Relaxed structures: P42/mnm ZnSb2O6(100) on Fd-3m Ge(100)

2 cells of ZnSb2O6(100) on 5 of Ge(100), with [010] along [01-3]; the film is strained by −3.8% and −4.2% in the plane and +4.7% along its normal. The learned potential PET-MAD placed the film on the substrate, for up to three pairs of terminations. DFT then relaxed up to 6 Å on each side of the interface, with the rest of the substrate held and the rest of the film rigid, and the same atoms of each slab alone.

The strained slab of P42/mnm ZnSb2O6(100) alone (96 O, 32 Sb and 16 Zn atoms), relaxed in r2SCAN+rVV10:
144
Lattice="4.0008 8.0016 0 -8.0016 4.0008 0 0 0 33.6" pbc="T T F"
O 0.416 1.057 7.137
O -2.467 2.489 7.137
O 2.416 5.058 7.137
O -0.467 6.491 7.138
O -5.132 3.566 7.348
O -3.131 7.568 7.348
Zn -0.795 2.235 8.053
Zn 1.206 6.237 8.054
Sb -3.413 3.601 8.288
Sb -6.132 4.964 8.291
Sb -1.412 7.603 8.289
Sb -4.131 8.965 8.291
O -4.261 5.302 8.944
O -2.26 9.304 8.944
O 1.15 2.635 9.081
O -1.641 4.03 9.075
O 3.151 6.637 9.08
O 0.36 8.032 9.074
O -1.289 1.245 9.857
O -3.925 2.604 9.879
O -6.622 3.953 9.878
O 0.712 5.246 9.857
O -1.925 6.606 9.879
O -4.621 7.954 9.878
Sb 1.609 3.68 10.685
Sb -1.081 5.022 10.679
Zn -3.766 6.296 10.719
Sb 3.609 7.681 10.685
Sb 0.92 9.023 10.679
Zn -1.765 10.297 10.72
O -0.168 3.49 11.51
O 1.832 7.491 11.51
O -2.806 4.758 11.581
O -5.569 6.142 11.586
O -0.806 8.759 11.581
O -3.569 10.143 11.586
O 0.18 0.766 12.246
O -2.56 2.126 12.248
O 2.18 4.766 12.246
O -0.559 6.126 12.248
O -5.174 3.487 12.303
O -3.174 7.488 12.303
Zn -0.748 2.334 13.135
Sb -3.395 3.655 13.129
Sb -6.1 5.014 13.14
Zn 1.253 6.335 13.135
Sb -1.395 7.656 13.129
Sb -4.1 9.015 13.14
O -4.326 5.166 13.989
O -2.326 9.167 13.989
O 1.041 2.508 14.06
O -1.698 3.859 14.07
O 3.042 6.509 14.06
O 0.303 7.86 14.07
O -3.961 2.506 14.65
O -6.699 3.861 14.643
O -1.961 6.507 14.65
O -4.699 7.862 14.643
O -1.326 1.165 14.723
O 0.674 5.165 14.723
Sb 1.605 3.655 15.585
Sb -1.099 5.014 15.573
Zn -3.749 6.335 15.579
Sb 3.606 7.656 15.585
Sb 0.902 9.015 15.573
Zn -1.749 10.336 15.579
O -0.168 3.504 16.434
O 1.833 7.505 16.434
O -2.797 4.812 16.515
O -5.537 6.16 16.504
O -0.796 8.813 16.515
O -3.536 10.161 16.504
O 0.202 0.809 17.087
O -2.534 2.162 17.093
O 2.203 4.809 17.087
O -0.534 6.163 17.093
O -5.168 3.504 17.165
O -3.168 7.505 17.165
Zn -0.748 2.334 18.022
Sb -3.395 3.655 18.016
Sb -6.1 5.014 18.027
Zn 1.253 6.335 18.022
Sb -1.395 7.656 18.016
Sb -4.1 9.015 18.027
O 1.041 2.508 18.947
O -4.326 5.166 18.877
O 3.042 6.509 18.947
O -2.326 9.167 18.877
O -1.698 3.859 18.957
O 0.303 7.86 18.957
O -3.961 2.506 19.537
O -6.699 3.861 19.53
O -1.961 6.507 19.537
O -4.699 7.862 19.53
O -1.326 1.165 19.611
O 0.674 5.165 19.611
Sb 1.605 3.655 20.472
Sb -1.099 5.014 20.46
Zn -3.749 6.335 20.467
Sb 3.606 7.656 20.472
Sb 0.902 9.015 20.46
Zn -1.749 10.336 20.467
O -0.174 3.487 21.303
O 1.827 7.488 21.303
O -2.824 4.769 21.355
O -5.559 6.123 21.352
O -0.824 8.77 21.355
O -3.558 10.124 21.352
O 0.188 0.755 22.032
O -2.568 2.136 22.025
O 2.188 4.756 22.032
O -0.568 6.137 22.025
O -5.171 3.489 22.089
O -3.171 7.489 22.089
Zn -0.764 2.302 22.876
Sb -3.392 3.682 22.917
Sb -6.081 5.024 22.924
Zn 1.237 6.302 22.876
Sb -1.391 7.683 22.917
Sb -4.08 9.025 22.924
O 1.068 2.607 23.726
O -1.616 3.949 23.726
O 3.068 6.608 23.726
O 0.385 7.95 23.726
O -4.288 5.251 23.75
O -2.287 9.251 23.75
O -3.858 2.642 24.528
O -6.631 4.029 24.538
O -1.857 6.643 24.528
O -4.631 8.03 24.538
O -1.258 1.302 24.66
O 0.742 5.302 24.66
Sb 1.593 3.601 25.32
Sb -1.13 4.969 25.316
Sb 3.594 7.602 25.32
Sb 0.87 8.969 25.316
Zn -3.789 6.248 25.555
Zn -1.789 10.249 25.555
O -0.125 3.579 26.282
O 1.875 7.579 26.282
O -2.582 5.072 26.481
O -5.46 6.493 26.479
O -0.582 9.072 26.481
O -3.459 10.494 26.479
